Relaxed surfaces of Mg2TiO4 (P4122)

Miller indices refer to the conventional cell with roughly a = 6.0 Å, c = 8.4 Å. A slab's termination, or an adsorbate's site, needn't be the most stable one. Unless it was free, the lattice is the bulk crystal's, which may come from another functional.

A (110) slab (24 Mg, 48 O and 12 Ti atoms), relaxed in r2SCAN:
84
Lattice="8.3833 0 0 0 8.4454 0 0 0 27.368" pbc="T T F"
Mg 0.426 7.081 8.21
O 0.26 0.761 8.258
O 2.001 2.879 8.327
O 4.273 5.479 8.344
O 6.213 7.293 8.309
Mg 0.04 3.033 8.424
O 2.303 7.445 8.419
O 4.021 0.807 8.46
O 8.324 5.184 8.502
Mg 6.249 5.268 8.457
Ti 2.167 1.073 8.605
O 6.424 3.239 8.578
Ti 4.32 7.311 8.6
Mg 3.134 4.196 9.287
Mg 7.165 0.146 9.438
O 2.164 0.964 10.443
Ti 6.217 3.144 10.358
Ti 0.049 5.206 10.448
O 0.051 7.198 10.368
O 4.222 7.427 10.439
O 8.287 3.253 10.478
O 6.45 5.134 10.521
Mg 2.154 7.334 10.542
Mg 4.211 1.061 10.561
O 6.226 1.257 10.639
O 4.307 3.169 10.606
O 1.979 5.255 10.605
Mg 1.068 2.13 11.603
Mg 5.278 6.262 11.616
O 6.131 3.171 12.547
O 0.133 5.319 12.47
Mg 8.379 7.395 12.532
Mg 6.293 1.082 12.637
O 4.209 1.241 12.602
O 2.068 7.208 12.554
Ti 4.236 3.131 12.706
O 2.232 3.3 12.669
O 4.054 5.172 12.695
Ti 2.118 5.305 12.697
O 8.359 0.98 12.767
O 6.315 7.452 12.784
Mg 7.34 4.245 13.673
Mg 3.149 8.423 13.695
O 4.167 3.243 14.601
O 2.123 5.216 14.584
O 6.423 0.922 14.699
Ti 0.044 1.091 14.662
Mg 2.102 3.141 14.731
Ti 6.31 7.363 14.672
O 8.246 7.496 14.673
O 1.94 1.052 14.822
O 0.017 2.982 14.766
Mg 4.187 5.273 14.837
O 6.26 5.46 14.814
O 4.325 7.349 14.898
Mg 5.259 2.093 15.765
Mg 1.086 6.406 15.752
O 2.035 2.965 16.729
O 0.115 1.053 16.762
Mg 0.019 3.161 16.807
Mg 6.346 5.334 16.827
O 6.171 7.413 16.763
O 2.258 7.534 16.847
O 4.095 0.97 16.89
O 6.355 3.259 16.925
O 0.03 5.241 16.929
Ti 4.24 7.462 16.92
Ti 2.025 1.079 17.01
O 4.242 5.47 17
Mg 2.973 4.077 17.93
Mg 7.326 0.027 18.081
O 2.232 0.984 18.79
Ti 6.358 3.15 18.763
Ti 0.129 5.357 18.768
Mg 4.231 1.189 18.944
O 8.213 3.416 18.908
O 6.494 5.223 18.95
Mg 2.058 7.4 18.911
O 4.132 7.484 18.866
O 6.193 1.344 19.041
O 0.082 7.189 19.024
O 4.452 3.462 19.11
O 2.021 5.376 19.059
Mg 4.617 5.587 19.158

A (210) slab (32 Mg, 64 O and 16 Ti atoms), relaxed in r2SCAN:
112
Lattice="8.3833 0 0 0 13.3533 0 0 0 25.3969" pbc="T T F"
O 8.155 0.709 7.429
O 4.272 0.87 7.422
Mg 6.251 1.05 7.531
O 2.454 10.612 7.699
O 5.988 3.004 7.992
Mg 3.088 12.514 8.043
O 6.095 9.73 8.112
Mg 4.102 9.776 8.098
Ti 4.046 2.529 8.211
O 2.233 2.865 8.155
O 0.101 4.778 8.614
Mg 5.836 4.992 8.574
O 3.964 4.586 8.682
O 8.217 11.523 8.793
Ti 1.979 4.677 8.908
Ti 0.042 0.091 9.03
Ti 6.401 11.285 9.023
Mg 1.195 10.188 9.115
O 4.484 11.552 9.052
O 2.041 6.507 9.222
O 6.419 13.303 9.239
Mg 7.522 3.208 9.287
Mg 0.063 6.635 9.384
O 6.392 6.666 9.445
O 1.954 13.321 9.448
Mg 6.215 8.628 9.857
O 4.144 8.922 9.93
O 0.047 1.764 10.047
O 4.093 2.096 9.992
Mg 2.032 1.958 10.069
O 0.073 8.591 10.057
O 2.071 4.007 10.621
O 6.247 4.223 10.614
Mg 3.14 7.362 10.606
Mg 5.198 0.577 10.674
Mg 4.132 4.046 10.733
O 6.219 10.59 10.72
Ti 4.091 10.693 10.81
O 2.208 10.76 10.795
Ti 6.255 6.045 11.324
O 0.125 12.705 11.334
O 8.269 6.17 11.396
O 4.025 12.543 11.444
O 4.352 6.003 11.45
Ti 1.964 12.71 11.459
O 2.041 1.177 11.928
O 6.437 7.936 11.863
Ti 0.049 8.111 11.861
Mg 8.311 1.298 11.972
Mg 1.021 4.723 12.127
Mg 7.382 11.34 12.129
O 6.252 1.36 12.158
O 1.993 7.988 12.177
Mg 6.285 3.338 12.589
O 4.129 10.111 12.611
O 4.24 3.565 12.674
O 0.049 9.788 12.722
O 8.32 3.242 12.786
Mg 2.094 10.015 12.808
O 6.185 5.365 13.22
O 2.061 11.994 13.239
Mg 3.19 2.013 13.268
Mg 5.212 8.63 13.269
Mg 4.12 12.055 13.425
Ti 4.241 5.242 13.536
O 2.245 5.417 13.534
O 6.233 12.176 13.469
Ti 6.155 0.644 13.938
O 0.16 7.35 13.947
O 8.217 0.81 13.953
O 4.077 7.183 14.001
O 4.317 0.648 14.063
Ti 2.064 7.308 14.073
O 6.399 2.593 14.602
Ti 8.283 2.66 14.587
O 2.027 2.763 14.677
Mg 8.324 9.307 14.664
Mg 1.007 12.776 14.723
Mg 7.332 5.991 14.791
O 2.056 9.13 14.783
O 6.263 9.347 14.776
O 4.265 4.762 15.339
Mg 6.223 11.395 15.328
O 4.239 11.589 15.35
O 8.285 11.257 15.405
O 8.336 4.431 15.467
Mg 2.023 4.726 15.54
O 6.146 0.032 15.949
O 2.2 6.687 15.952
Mg 4.254 6.718 16.013
Mg 3.331 10.145 16.11
O 2.227 0.05 16.158
O 6.233 6.846 16.175
O 0.292 1.801 16.345
Mg 5.386 3.166 16.282
Ti 2.21 2.068 16.374
Ti 4.233 13.262 16.367
Ti 6.17 8.676 16.489
O 4.025 1.83 16.604
O 8.156 8.768 16.715
Mg 1.645 8.362 16.823
O 4.292 8.575 16.783
O 6.424 10.488 17.241
Ti 8.237 10.824 17.186
O 1.903 3.623 17.285
Mg 8.294 3.577 17.299
Mg 7.28 0.839 17.354
O 1.797 10.349 17.405
O 6.646 2.741 17.698
Mg 2.059 12.304 17.866
O 0.081 12.484 17.975
O 3.963 12.644 17.968

A (001) slab (32 Mg, 64 O and 16 Ti atoms), relaxed in r2SCAN:
112
Lattice="8.4454 0 0 0 8.4454 0 0 0 31.4666" pbc="T T F"
Mg 5.589 0.795 8.084
O 3.418 0.826 8.193
O 7.267 5.015 8.242
O 7.483 1.249 8.317
Mg 1.086 1.047 8.418
O 5.462 2.998 8.355
Mg 5.285 5.179 8.405
O 3.358 5.591 8.375
O 1.267 7.53 8.387
O 5.265 7.35 8.542
O 0.873 3.078 8.597
Ti 7.356 3.216 8.592
Ti 3.081 7.377 8.573
Mg 0.003 6.275 9.241
Mg 4.053 2.192 9.487
O 7.478 3.124 10.435
Ti 5.44 7.281 10.446
O 3.288 7.357 10.423
O 5.34 0.935 10.506
Mg 7.469 1.01 10.481
O 1.049 1.231 10.484
Ti 1.133 3.155 10.455
Mg 3.171 5.296 10.465
O 5.231 5.407 10.472
O 7.294 7.407 10.5
O 2.994 3.3 10.573
O 1.056 5.18 10.605
Mg 6.337 4.238 11.597
Mg 2.109 8.441 11.58
O 5.329 7.517 12.419
O 7.229 0.997 12.539
Ti 5.333 1.101 12.545
O 1.07 3.309 12.462
O 5.21 2.992 12.599
Mg 3.161 3.195 12.617
O 2.996 5.243 12.568
Ti 1.109 5.333 12.575
O 0.992 7.228 12.634
Mg 7.411 7.398 12.597
O 3.297 1.091 12.709
O 7.502 5.317 12.743
Mg 0 2.13 13.624
Mg 4.239 6.365 13.62
O 5.178 1.074 14.509
O 0.937 5.305 14.553
O 1.231 1.004 14.697
Ti 3.12 1.109 14.682
O 3.237 3.001 14.672
Mg 5.284 3.164 14.681
O 5.45 5.216 14.696
Ti 7.347 5.343 14.693
O 7.45 7.23 14.677
Mg 1.053 7.395 14.694
O 7.373 3.277 14.832
O 3.149 7.511 14.814
Mg 6.315 0.005 15.734
Mg 2.092 4.217 15.733
O 3.15 0.945 16.635
O 7.372 5.157 16.653
Mg 1.061 1.059 16.786
O 7.459 1.222 16.795
Ti 7.343 3.114 16.785
O 5.453 3.219 16.77
Mg 5.276 5.273 16.773
O 3.227 5.438 16.79
Ti 3.124 7.325 16.773
O 1.227 7.452 16.771
O 5.16 7.363 16.914
O 0.956 3.148 16.957
Mg 4.222 2.093 17.843
Mg 0.016 6.303 17.846
O 3.28 7.352 18.724
Mg 7.383 1.027 18.85
O 7.519 3.132 18.757
O 5.214 5.44 18.833
O 0.988 1.231 18.868
Ti 1.11 3.122 18.921
O 3.006 3.225 18.928
Mg 3.188 5.27 18.869
Ti 5.332 7.336 18.892
O 7.219 7.425 18.898
O 5.293 0.914 19.005
O 1.107 5.151 19.047
Mg 6.332 4.227 19.887
Mg 2.114 8.43 19.869
O 7.216 0.923 20.894
O 5.279 7.488 20.862
O 3.255 1.098 21.032
Ti 5.356 1.068 21.012
O 5.272 2.992 20.982
Mg 3.246 3.213 20.986
O 1.118 3.288 20.96
O 3.071 5.261 20.967
O 7.51 5.311 21.044
Ti 1.217 5.387 21.021
O 1.008 7.261 20.995
Mg 7.394 7.372 21.002
Mg 8.276 2.031 21.98
Mg 4.226 6.393 22.226
Ti 3.133 1.007 22.875
O 5.096 1.144 22.87
O 1.042 5.318 22.925
Ti 7.303 5.291 22.893
Mg 5.309 3.176 23.049
O 1.24 1.225 23.112
O 5.49 5.138 23.079
O 7.581 7.077 23.091
Mg 1.062 7.489 23.062
O 3.261 2.973 23.15
O 3.044 7.653 23.225
O 7.64 3.397 23.274
Mg 1.367 3.428 23.383

A (210) slab (32 Mg, 64 O and 16 Ti atoms), relaxed in r2SCAN:
112
Lattice="8.3833 0 0 0 13.3533 0 0 0 26.3484" pbc="T T F"
O 6.045 12.148 7.258
Mg 6.178 0.713 7.782
O 4.196 1.015 7.797
O 8.167 0.889 7.972
O 6.082 2.872 8.38
O 6.138 9.461 8.493
O 2.176 2.889 8.629
Mg 4.257 9.387 8.624
Ti 4.19 2.609 8.69
Mg 8.267 2.736 8.703
Ti 6.333 11.317 8.735
Mg 3.375 12.878 8.687
O 0.122 4.698 9.044
O 8.225 11.492 9.07
O 4.071 4.529 9.218
O 4.187 11.221 9.182
Mg 6.218 4.657 9.302
Ti 2.069 4.669 9.418
Ti 8.324 0.042 9.547
O 2.043 6.502 9.663
O 6.361 13.221 9.698
Mg 0.059 6.59 9.866
O 1.945 13.307 9.898
O 6.398 6.55 9.977
Mg 6.275 8.605 10.343
O 4.124 2.058 10.444
O 4.173 8.806 10.442
O 0.045 1.751 10.456
Mg 2.047 1.935 10.53
Mg 0.5 10.383 10.49
O 8.344 8.508 10.576
O 6.156 10.622 11.041
O 2.116 3.989 11.122
Mg 3.101 7.324 11.114
Mg 5.328 0.638 11.168
Ti 4.277 10.67 11.197
Mg 4.144 3.972 11.307
O 6.155 4.2 11.285
O 2.234 10.761 11.256
O 0.13 12.566 11.692
Ti 6.236 6.002 11.803
O 4.074 12.55 11.762
O 8.241 6.12 11.881
Ti 2.033 12.649 11.851
O 4.27 5.956 11.987
O 2.002 1.139 12.371
Mg 8.336 1.312 12.424
O 6.393 7.913 12.383
Ti 8.367 8.027 12.432
Mg 0.994 4.687 12.59
O 1.941 7.981 12.604
Mg 7.188 11.383 12.561
O 6.329 1.332 12.693
O 0.009 9.861 13.037
O 4.17 10.146 13.015
Mg 6.325 3.344 13.141
Mg 2.134 10.01 13.207
O 8.362 3.207 13.333
O 4.201 3.493 13.311
O 6.132 5.373 13.745
O 2.137 12.022 13.655
Mg 2.997 1.97 13.788
Mg 5.186 8.666 13.758
Ti 4.176 5.326 13.916
Mg 4.144 12.041 13.924
O 2.201 5.441 13.965
O 6.194 12.214 13.977
O 0.079 7.397 14.361
Ti 6.224 0.704 14.498
O 4.049 7.234 14.467
Ti 2.045 7.351 14.546
O 8.266 0.803 14.586
O 4.321 0.787 14.657
Mg 8.336 9.382 15.042
O 6.425 2.592 15.092
O 1.963 9.154 15.064
Ti 0.085 2.684 15.151
Mg 7.292 6.03 15.234
O 6.307 9.364 15.227
Mg 1.136 12.715 15.18
O 1.965 2.731 15.308
O 4.153 4.845 15.772
Mg 6.239 11.419 15.819
Mg 4.692 2.97 15.859
O 8.365 4.547 15.906
O 8.315 11.295 15.904
O 4.237 11.603 15.892
Mg 2.083 4.748 16.006
O 2.207 6.803 16.371
O 6.137 0.046 16.45
Mg 4.251 6.763 16.482
O 2.169 0.133 16.651
O 6.235 6.851 16.685
Ti 4.132 13.311 16.802
Ti 6.261 8.685 16.931
Mg 2.027 8.696 17.046
O 8.262 8.824 17.13
O 8.379 2.132 17.167
O 4.033 1.861 17.279
O 4.314 8.656 17.305
Ti 2.142 2.036 17.614
Mg 4.076 10.617 17.646
Mg 7.566 0.475 17.661
Mg 0.065 3.966 17.724
O 6.367 10.464 17.719
Ti 8.382 10.744 17.659
O 1.946 3.892 17.855
O 1.89 10.482 17.968
O 3.975 12.464 18.377
O 0.004 12.338 18.551
Mg 1.986 12.641 18.567
O 1.853 1.205 19.091

A (001) slab (48 Mg, 96 O and 24 Ti atoms), relaxed in r2SCAN with the first 62 atoms held:
168
Lattice="5.9718 0 0 0 11.9435 0 0 0 39.8499" pbc="T T F"
O 1.562 3.087 14.83
O 1.562 9.059 14.83
Mg 4.466 1.506 15.733
Mg 4.466 7.477 15.733
O 2.885 4.41 16.636
O 2.885 10.382 16.636
Mg 1.485 0 16.781
O 0.165 1.576 16.795
Ti 1.416 2.986 16.781
O 0.165 4.396 16.767
Mg 1.485 5.972 16.781
O 0.165 7.548 16.795
Ti 1.416 8.958 16.781
O 0.165 10.368 16.767
O 2.885 1.562 16.926
O 2.885 7.534 16.926
Mg 4.466 4.466 17.829
Mg 4.466 10.438 17.829
O 1.562 2.885 18.732
O 1.562 8.856 18.732
O 1.576 0.165 18.863
O 4.396 0.165 18.891
Ti 2.986 1.416 18.877
Mg 0 1.485 18.877
O 1.576 6.137 18.863
O 4.396 6.137 18.891
Ti 2.986 7.387 18.877
Mg 0 7.457 18.877
O 4.41 2.885 19.022
O 4.41 8.856 19.022
Mg 1.506 4.466 19.925
Mg 1.506 10.438 19.925
O 3.087 1.562 20.828
O 3.087 7.534 20.828
Mg 4.487 0 20.973
O 5.807 1.576 20.959
Ti 4.556 2.986 20.973
O 5.807 4.396 20.987
Mg 4.487 5.972 20.973
O 5.807 7.548 20.959
Ti 4.556 8.958 20.973
O 5.807 10.368 20.987
O 3.087 4.41 21.118
O 3.087 10.382 21.118
Mg 1.506 1.506 22.021
Mg 1.506 7.477 22.021
O 4.41 3.087 22.924
O 4.41 9.059 22.924
Mg 0 4.487 23.069
Ti 2.986 4.556 23.069
O 1.576 5.807 23.082
O 4.396 5.807 23.055
Mg 0 10.459 23.069
Ti 2.986 10.528 23.069
O 1.576 11.778 23.082
O 4.396 11.778 23.055
O 1.562 3.087 23.214
O 1.562 9.059 23.214
Mg 4.466 1.506 24.117
Mg 4.466 7.477 24.117
O 2.885 4.41 25.019
O 2.885 10.382 25.019
O 2.932 4.417 8.203
O 2.683 10.327 8.188
O 0.091 4.48 8.297
Mg 1.425 0.007 8.388
O 0.202 1.759 8.386
O 0.227 7.435 8.383
O 0.112 10.371 8.356
O 2.87 1.705 8.545
Mg 4.498 3.074 8.538
Mg 1.563 5.943 8.481
Mg 4.608 6.047 8.47
Ti 1.359 9.069 8.513
Ti 1.485 3.142 8.621
O 2.976 7.389 8.555
Mg 4.343 10.373 9.25
O 1.547 0.154 10.424
O 1.517 2.946 10.428
O 1.531 8.904 10.357
O 4.386 0.084 10.464
Ti 3.037 1.336 10.491
Mg 0.015 1.435 10.505
O 1.591 6.162 10.529
O 4.469 6.213 10.478
Ti 3.05 7.396 10.465
Mg 0.057 7.496 10.537
O 4.426 2.783 10.568
O 4.406 8.907 10.629
Mg 1.51 4.536 11.585
Mg 1.489 10.476 11.562
O 3.072 1.533 12.417
Ti 4.558 3.007 12.524
O 3.11 7.538 12.461
O 5.809 1.557 12.551
O 5.811 4.4 12.607
Mg 4.503 5.979 12.564
O 5.825 7.562 12.579
Ti 4.546 8.968 12.583
O 5.814 10.389 12.625
Mg 4.492 11.935 12.605
O 3.111 4.409 12.711
O 3.078 10.4 12.73
Mg 1.497 1.509 13.636
Mg 1.522 7.481 13.639
O 4.414 3.071 14.513
O 4.411 9.067 14.551
Mg 0.003 4.476 14.682
Ti 3.004 4.549 14.685
O 1.577 5.803 14.69
O 4.412 5.808 14.664
Mg 0 10.458 14.689
Ti 2.986 10.531 14.69
O 1.567 11.791 14.707
O 4.404 11.789 14.673
O 0.155 1.566 25.158
Ti 1.41 2.992 25.158
O 0.158 4.41 25.153
Mg 1.504 5.981 25.18
O 0.165 7.532 25.189
Ti 1.428 8.941 25.172
O 0.16 10.363 25.156
Mg 1.48 11.934 25.15
O 2.874 1.556 25.308
O 2.908 7.529 25.332
Mg 4.461 4.492 26.222
Mg 4.459 10.398 26.224
O 1.527 2.877 27.119
O 1.573 8.847 27.132
O 1.531 0.163 27.22
Mg 5.921 1.468 27.192
O 1.593 6.142 27.249
O 4.348 0.148 27.252
Ti 2.942 1.409 27.258
O 4.434 6.127 27.343
Ti 3.028 7.402 27.332
Mg 0.028 7.454 27.291
O 4.367 2.88 27.376
O 4.443 8.838 27.444
Mg 1.506 4.485 28.265
Mg 1.462 10.439 28.259
O 5.744 1.515 29.21
O 3.036 1.55 29.282
Ti 4.565 2.97 29.322
O 3.125 7.53 29.304
Mg 4.468 11.912 29.312
O 5.858 4.337 29.375
O 3.11 4.431 29.423
O 5.894 7.535 29.416
O 3.059 10.415 29.419
O 5.827 10.418 29.371
Mg 4.57 5.975 29.46
Ti 4.641 8.904 29.469
Mg 1.279 1.553 30.334
Mg 1.552 7.515 30.639
O 4.493 2.96 31.269
Ti 2.941 4.546 31.284
O 4.416 9.217 31.294
Ti 2.92 10.444 31.25
Mg 0.056 10.614 31.427
O 1.733 0.025 31.502
Mg 0.075 4.341 31.452
O 4.427 5.535 31.516
O 1.551 5.704 31.456
O 4.401 11.799 31.503
O 1.806 2.971 31.646
O 1.561 9.271 31.599
Mg 3.336 1.456 31.769

A (110) slab (40 Mg, 80 O and 20 Ti atoms), relaxed in r2SCAN with the first 54 atoms held:
140
Lattice="8.3833 0 0 0 8.4454 0 0 0 35.8134" pbc="T T F"
O 4.178 3.225 14.564
O 2.11 5.22 14.564
O 6.433 0.935 14.717
Ti 0 1.11 14.685
Mg 2.096 3.173 14.745
Mg 4.192 5.273 14.745
Ti 6.287 7.335 14.685
O 8.238 7.51 14.717
O 0.014 2.992 14.798
O 6.274 5.454 14.798
O 1.951 1.079 14.86
O 4.337 7.367 14.86
Mg 5.24 2.093 15.795
Mg 1.048 6.352 15.795
O 0.145 1.079 16.731
O 6.142 7.367 16.731
O 2.082 2.992 16.793
Mg 0 3.173 16.845
Mg 6.287 5.273 16.845
O 4.205 5.454 16.793
O 4.047 0.935 16.874
Ti 2.096 1.11 16.906
Ti 4.192 7.335 16.906
O 2.241 7.51 16.874
O 6.301 3.225 17.026
O 8.37 5.22 17.026
Mg 7.335 0 17.889
Mg 3.144 4.223 17.925
O 2.11 0.998 18.787
O 4.178 7.448 18.787
Ti 6.287 3.112 18.908
O 8.238 3.287 18.94
O 6.433 5.158 18.94
Ti 0 5.333 18.908
Mg 4.192 1.05 18.968
O 6.274 1.231 19.02
O 0.014 7.214 19.02
Mg 2.096 7.395 18.968
O 4.337 3.144 19.083
O 1.951 5.301 19.083
Mg 1.048 2.129 20.018
Mg 5.24 6.316 20.018
O 4.205 1.231 21.016
O 6.142 3.144 20.953
O 0.145 5.301 20.953
O 2.082 7.214 21.016
Mg 6.287 1.05 21.068
Ti 4.192 3.112 21.128
O 2.241 3.287 21.097
O 4.047 5.158 21.097
Ti 2.096 5.333 21.128
Mg 0 7.395 21.068
O 8.37 0.998 21.249
O 6.301 7.448 21.249
O 0.254 0.755 8.249
Mg 0.419 7.079 8.199
O 1.995 2.876 8.318
O 4.265 5.474 8.332
O 6.205 7.287 8.301
O 4.014 0.801 8.448
Mg 0.034 3.034 8.42
Mg 6.24 5.262 8.448
O 2.295 7.441 8.412
O 8.315 5.183 8.494
Ti 2.159 1.07 8.595
O 6.42 3.234 8.572
Ti 4.312 7.305 8.59
Mg 3.127 4.193 9.28
Mg 7.158 0.141 9.429
O 2.156 0.963 10.434
Ti 6.215 3.137 10.354
Ti 0.034 5.213 10.44
O 0.043 7.196 10.363
O 4.215 7.423 10.429
Mg 4.208 1.054 10.545
O 8.281 3.252 10.474
O 6.442 5.132 10.513
Mg 2.145 7.335 10.536
O 6.225 1.251 10.634
O 4.301 3.16 10.591
O 1.97 5.254 10.598
Mg 1.06 2.126 11.598
Mg 5.281 6.272 11.611
O 6.128 3.161 12.532
O 0.125 5.318 12.464
O 2.058 7.211 12.55
Mg 6.288 1.072 12.637
O 4.2 1.229 12.584
Mg 8.376 7.399 12.557
Ti 4.224 3.114 12.683
O 2.22 3.296 12.668
O 4.046 5.169 12.666
Ti 2.104 5.304 12.676
O 8.364 0.988 12.786
O 6.324 7.454 12.785
Mg 7.34 4.23 13.659
Mg 3.13 8.434 13.694
Mg 7.321 4.234 22.12
Mg 3.149 8.439 22.155
O 4.173 3.235 23.028
O 2.132 5.214 23.029
O 6.412 0.926 23.145
Ti 0.032 1.108 23.131
Ti 6.296 7.364 23.138
O 8.238 7.499 23.147
O 0.008 2.994 23.23
Mg 2.096 3.151 23.177
O 1.936 1.062 23.281
Mg 4.185 5.269 23.257
O 6.25 5.457 23.264
O 4.316 7.35 23.35
Mg 5.252 2.097 24.216
Mg 1.09 6.396 24.203
O 0.11 1.063 25.222
O 2.033 2.972 25.18
O 6.161 7.414 25.215
O 4.089 0.97 25.34
Mg 0.016 3.169 25.269
Mg 6.337 5.333 25.277
O 2.25 7.536 25.3
O 6.348 3.26 25.38
O 0.023 5.245 25.384
Ti 4.225 7.455 25.373
Ti 2.024 1.086 25.459
O 4.235 5.472 25.451
Mg 2.967 4.082 26.384
Mg 7.318 0.03 26.534
O 2.228 0.989 27.242
Ti 6.351 3.153 27.218
Ti 0.12 5.363 27.223
O 4.124 7.485 27.319
Mg 4.226 1.189 27.394
O 8.206 3.421 27.365
O 6.487 5.227 27.402
Mg 2.048 7.406 27.365
O 6.186 1.347 27.495
O 2.014 5.381 27.512
O 0.073 7.194 27.481
O 4.445 3.467 27.564
Mg 4.611 5.589 27.614
